Relaxed structures from a DFT study of SiH(NMe2)3 adsorbed on fluorinated monoclinic HfO2(001), with 7.6 bridging F per nm²

They can include metastable forms and reference structures, such as a clean host or a free molecule. Learned potentials proposed many of the starting structures, and made any amorphous part.

A slab (C6F16H19Hf32N3O56Si), relaxed in r2SCAN+rVV10 with the first 28 atoms held:
133
Lattice="10.179 0 0 0 10.3684 0 0 0 31" pbc="T T F"
F 4.031 1.17 5
F 9.121 1.17 5
F 4.032 6.354 5
F 9.121 6.354 5
O 4.256 3.743 5.235
O 9.346 3.743 5.235
O 4.256 8.927 5.235
O 9.346 8.927 5.235
F 1.398 0.967 5.609
F 6.487 0.967 5.609
F 1.398 6.151 5.609
F 6.488 6.151 5.609
Hf 3.034 4.912 6.149
Hf 8.123 4.912 6.149
Hf 3.034 10.096 6.149
Hf 8.123 10.096 6.149
Hf 0.001 2.387 6.374
Hf 5.09 2.387 6.374
Hf 0.001 7.572 6.374
Hf 5.09 7.572 6.374
O 1.676 3.53 6.748
O 6.765 3.53 6.748
O 1.676 8.714 6.748
O 6.765 8.714 6.748
O 3.606 1.24 7.465
O 8.695 1.24 7.466
O 3.606 6.424 7.466
O 8.695 6.424 7.465
O 4.038 3.891 7.775
O 9.127 3.888 7.777
O 4.039 9.072 7.76
O 9.128 9.072 7.762
O 0.852 1.599 8.257
O 5.941 1.603 8.263
O 0.856 6.777 8.267
O 5.937 6.785 8.275
Hf 2.457 2.776 8.665
Hf 7.543 2.784 8.673
Hf 2.467 7.951 8.66
Hf 7.552 7.957 8.657
Hf 4.705 0.224 9.101
Hf 9.786 0.231 9.104
Hf 4.72 5.402 9.131
Hf 9.811 5.402 9.12
O 1.26 9.395 9.433
O 6.354 9.399 9.44
O 1.284 4.221 9.465
O 6.373 4.229 9.464
O 3.135 1.318 10.038
O 8.22 1.327 10.055
O 3.132 6.501 10.087
O 8.235 6.502 10.05
O 3.61 9.012 10.316
O 8.689 9.025 10.324
O 3.626 3.844 10.352
O 8.717 3.852 10.364
O 5.477 0.945 10.943
O 0.394 0.959 10.926
O 0.394 6.12 10.975
O 5.469 6.107 10.992
Hf 2.049 10.141 11.237
Hf 2.067 4.942 11.322
Hf 7.176 4.959 11.34
Hf 7.125 10.123 11.274
Hf 4.33 2.424 11.732
Hf 9.383 2.408 11.736
Hf 4.265 7.564 11.741
Hf 9.323 7.553 11.712
O 0.877 3.506 12.103
O 5.984 3.524 12.112
O 5.869 8.743 12.114
O 0.777 8.765 12.11
O 2.755 1.279 12.599
O 7.803 1.286 12.629
O 7.74 6.52 12.616
O 2.65 6.488 12.732
O 3.129 9.129 12.85
O 3.219 3.952 12.948
O 8.222 9.121 12.89
O 8.319 3.963 12.999
O 0.004 1.57 13.607
O 10.072 6.877 13.633
O 5.093 1.652 13.652
O 4.97 6.87 13.707
Hf 1.705 2.662 13.944
Hf 1.591 7.979 13.879
Hf 6.816 2.767 14
Hf 6.747 7.902 13.974
Hf 3.772 0.221 14.195
Hf 8.799 0.234 14.226
Hf 3.745 5.426 14.42
Hf 8.929 5.457 14.546
F 0.308 4.002 14.726
F 5.399 4.196 14.672
F 0.311 9.421 14.764
F 5.407 9.405 14.764
O 2.503 1.287 15.148
O 7.601 1.386 15.178
O 7.429 6.513 15.158
F 2.694 3.836 15.339
O 2.076 6.498 15.258
F 2.812 8.999 15.268
F 7.854 9.094 15.35
F 7.791 3.923 15.463
H 4.253 7.759 16.434
H 9.798 8.037 16.52
N 3.921 5.672 16.624
N 9.996 5.917 16.587
H 5.717 6.795 16.757
Si 1.881 5.952 16.854
C 4.65 6.903 16.978
H 8.363 7.19 17.077
C 9.452 7.193 17.115
H 1.684 8.908 17.148
H 3.97 3.638 17.196
H 9.808 3.883 17.196
H 5.549 4.452 17.218
H 1.795 4.594 17.41
C 4.481 4.573 17.42
C 9.515 4.878 17.529
H 8.425 4.913 17.611
H 4.544 7.116 18.048
H 9.775 7.343 18.147
C 1.918 8.52 18.135
N 1.958 7.076 18.155
H 2.885 8.95 18.436
H 4.362 4.784 18.49
H 9.933 5.046 18.528
H 1.16 8.897 18.835
H 2.215 5.478 19.502
C 2.179 6.568 19.494
H 3.122 6.943 19.919
H 1.37 6.883 20.172

A slab (C6F16H19Hf32N3O56Si), relaxed in r2SCAN+rVV10 with the first 28 atoms held:
133
Lattice="10.179 0 0 0 10.3684 0 0 0 31" pbc="T T F"
F 4.031 1.17 5
F 9.121 1.17 5
F 4.032 6.354 5
F 9.121 6.354 5
O 4.256 3.743 5.235
O 9.346 3.743 5.235
O 4.256 8.927 5.235
O 9.346 8.927 5.235
F 1.398 0.967 5.609
F 6.487 0.967 5.609
F 1.398 6.151 5.609
F 6.488 6.151 5.609
Hf 3.034 4.912 6.149
Hf 8.123 4.912 6.149
Hf 3.034 10.096 6.149
Hf 8.123 10.096 6.149
Hf 0.001 2.387 6.374
Hf 5.09 2.387 6.374
Hf 0.001 7.572 6.374
Hf 5.09 7.572 6.374
O 1.676 3.53 6.748
O 6.765 3.53 6.748
O 1.676 8.714 6.748
O 6.765 8.714 6.748
O 3.606 1.24 7.465
O 8.695 1.24 7.466
O 3.606 6.424 7.466
O 8.695 6.424 7.465
O 4.04 3.889 7.77
O 9.124 3.89 7.778
O 4.037 9.073 7.767
O 9.127 9.073 7.768
O 0.854 1.596 8.262
O 5.939 1.602 8.262
O 0.85 6.781 8.267
O 5.943 6.784 8.266
Hf 2.461 2.775 8.663
Hf 7.542 2.78 8.672
Hf 2.46 7.956 8.661
Hf 7.554 7.957 8.665
Hf 4.704 0.227 9.107
Hf 9.793 0.228 9.11
Hf 4.723 5.405 9.118
Hf 9.795 5.411 9.118
O 1.27 4.219 9.448
O 6.361 9.405 9.439
O 6.375 4.227 9.463
O 1.262 9.396 9.452
O 3.136 1.324 10.054
O 8.229 1.329 10.051
O 3.144 6.508 10.055
O 8.229 6.506 10.064
O 3.622 3.843 10.339
O 3.607 9.033 10.335
O 8.704 9.019 10.342
O 8.711 3.856 10.374
O 5.489 0.956 10.937
O 0.387 0.951 10.953
O 0.393 6.128 10.966
O 5.485 6.128 10.965
Hf 2.053 4.94 11.282
Hf 7.165 4.964 11.334
Hf 2.037 10.122 11.283
Hf 7.144 10.133 11.27
Hf 4.304 2.398 11.723
Hf 9.39 2.416 11.743
Hf 4.28 7.581 11.717
Hf 9.366 7.563 11.753
O 0.851 3.54 12.114
O 5.943 3.542 12.111
O 0.809 8.738 12.138
O 5.89 8.764 12.101
O 2.72 1.277 12.632
O 7.807 1.297 12.627
O 2.689 6.467 12.638
O 7.791 6.499 12.66
O 3.176 3.934 12.916
O 3.15 9.112 12.917
O 8.239 9.133 12.906
O 8.278 3.97 13.007
O 5.073 1.64 13.642
O 10.177 1.634 13.648
O 5.034 6.861 13.629
O 10.124 6.843 13.721
Hf 1.692 2.751 13.995
Hf 6.766 2.769 13.993
Hf 1.655 7.951 14.006
Hf 6.73 7.963 13.97
Hf 3.721 0.254 14.245
Hf 8.811 0.264 14.23
Hf 3.721 5.454 14.248
Hf 8.815 5.468 14.492
F 0.291 4.115 14.742
F 5.353 4.192 14.7
F 0.284 9.422 14.765
F 5.362 9.404 14.777
O 2.51 1.417 15.186
O 7.586 1.412 15.167
O 2.49 6.606 15.183
O 7.406 6.602 15.179
F 2.757 3.982 15.389
F 2.724 9.164 15.388
F 7.824 9.166 15.37
F 7.713 3.962 15.456
H 0.492 7.434 16.433
H 5.264 6.101 16.487
H 8.929 7.793 16.598
H 1.387 5.431 16.755
H 9.067 2.792 16.916
N 9.477 5.747 16.867
C 9.758 7.209 16.984
H 0.476 3.997 17.233
H 5.678 4.54 17.232
C 0.545 5.073 17.34
C 5.516 5.596 17.44
H 6.411 8.182 17.379
H 7.926 1.777 17.757
C 8.646 2.59 17.896
N 6.693 6.186 18.026
H 9.954 7.488 18.026
Si 8.208 5.416 18.147
H 4.653 5.71 18.107
C 6.535 7.6 18.302
N 7.974 3.755 18.43
H 0.724 5.314 18.396
H 9.441 2.233 18.568
H 7.408 7.987 18.831
H 5.652 7.77 18.93
H 8.847 6.104 19.307
H 6.422 2.702 19.393
C 7.207 3.431 19.626
H 6.727 4.323 20.032
H 7.846 3 20.408

A slab (C6F16H19Hf32N3O56Si), relaxed in r2SCAN+rVV10 with the first 28 atoms held:
133
Lattice="10.179 0 0 0 10.3684 0 0 0 31" pbc="T T F"
F 4.031 1.17 5
F 9.121 1.17 5
F 4.032 6.354 5
F 9.121 6.354 5
O 4.256 3.743 5.235
O 9.346 3.743 5.235
O 4.256 8.927 5.235
O 9.346 8.927 5.235
F 1.398 0.967 5.609
F 6.487 0.967 5.609
F 1.398 6.151 5.609
F 6.488 6.151 5.609
Hf 3.034 4.912 6.149
Hf 8.123 4.912 6.149
Hf 3.034 10.096 6.149
Hf 8.123 10.096 6.149
Hf 0.001 2.387 6.374
Hf 5.09 2.387 6.374
Hf 0.001 7.572 6.374
Hf 5.09 7.572 6.374
O 1.676 3.53 6.748
O 6.765 3.53 6.748
O 1.676 8.714 6.748
O 6.765 8.714 6.748
O 3.606 1.24 7.465
O 8.695 1.24 7.466
O 3.606 6.424 7.466
O 8.695 6.424 7.465
O 4.038 3.888 7.772
O 9.129 3.892 7.776
O 4.039 9.072 7.762
O 9.127 9.072 7.762
O 0.851 1.603 8.263
O 5.941 1.6 8.261
O 0.847 6.785 8.277
O 5.945 6.779 8.264
Hf 2.454 2.784 8.67
Hf 7.548 2.776 8.666
Hf 2.463 7.957 8.658
Hf 7.554 7.953 8.66
Hf 4.699 0.229 9.106
Hf 9.794 0.226 9.103
Hf 4.719 5.402 9.114
Hf 9.809 5.403 9.133
O 1.265 9.402 9.437
O 6.352 9.395 9.437
O 1.282 4.229 9.464
O 6.375 4.224 9.457
O 8.224 1.32 10.045
O 3.132 1.33 10.054
O 3.146 6.501 10.05
O 8.22 6.506 10.09
O 3.603 9.025 10.322
O 8.7 9.02 10.323
O 8.713 3.844 10.354
O 3.631 3.853 10.352
O 5.475 0.943 10.938
O 0.392 0.95 10.941
O 0.376 6.111 10.995
O 5.487 6.117 10.965
Hf 7.152 4.942 11.312
Hf 2.084 4.955 11.337
Hf 2.043 10.125 11.268
Hf 7.134 10.137 11.251
Hf 4.292 2.416 11.734
Hf 9.413 2.413 11.732
Hf 4.244 7.55 11.713
Hf 9.356 7.576 11.739
O 0.871 3.534 12.114
O 5.981 3.494 12.089
O 5.888 8.743 12.114
O 0.78 8.754 12.107
O 2.714 1.282 12.629
O 7.834 1.279 12.614
O 2.651 6.523 12.617
O 7.751 6.476 12.745
O 3.14 9.127 12.885
O 8.215 9.122 12.872
O 3.215 3.927 12.963
O 8.306 3.96 12.954
O 5.093 1.596 13.62
O 4.999 6.868 13.609
O 10.174 1.651 13.655
O 10.062 6.893 13.704
Hf 6.675 7.955 13.91
Hf 6.783 2.696 13.964
Hf 1.728 2.76 13.991
Hf 1.661 7.937 13.972
Hf 3.716 0.244 14.224
Hf 8.842 0.228 14.209
Hf 8.856 5.428 14.367
Hf 3.774 5.487 14.528
F 5.421 4.057 14.691
F 0.321 4.21 14.673
F 5.418 9.443 14.713
F 0.324 9.43 14.768
O 7.596 1.325 15.168
O 2.508 1.388 15.178
O 2.287 6.549 15.163
O 7.245 6.445 15.306
F 7.899 9.002 15.297
F 7.852 3.884 15.369
F 2.804 9.099 15.357
F 2.707 3.929 15.458
H 4.652 5.982 16.09
H 9.486 7.846 16.471
N 9.172 5.753 16.72
H 0.789 6.858 16.652
H 5.526 8.2 16.679
Si 7.394 6.062 16.948
C 9.941 7.003 16.986
H 5.907 2.925 17.145
H 9.455 3.691 17.129
H 0.733 4.684 17.216
H 7.655 3.001 17.357
C 9.845 4.655 17.443
H 6.544 9.472 17.391
C 6.11 8.479 17.555
C 6.715 3.355 17.755
N 6.615 4.805 17.802
N 7.118 7.479 17.848
H 4.534 4.646 18.116
H 9.953 7.226 18.057
H 5.395 8.547 18.387
H 9.709 4.757 18.525
H 5.204 6.213 18.537
C 5.404 5.146 18.554
H 6.599 2.962 18.771
C 7.576 7.531 19.222
H 8.246 6.698 19.444
H 8.117 8.464 19.423
H 5.513 4.817 19.594
H 6.736 7.472 19.929
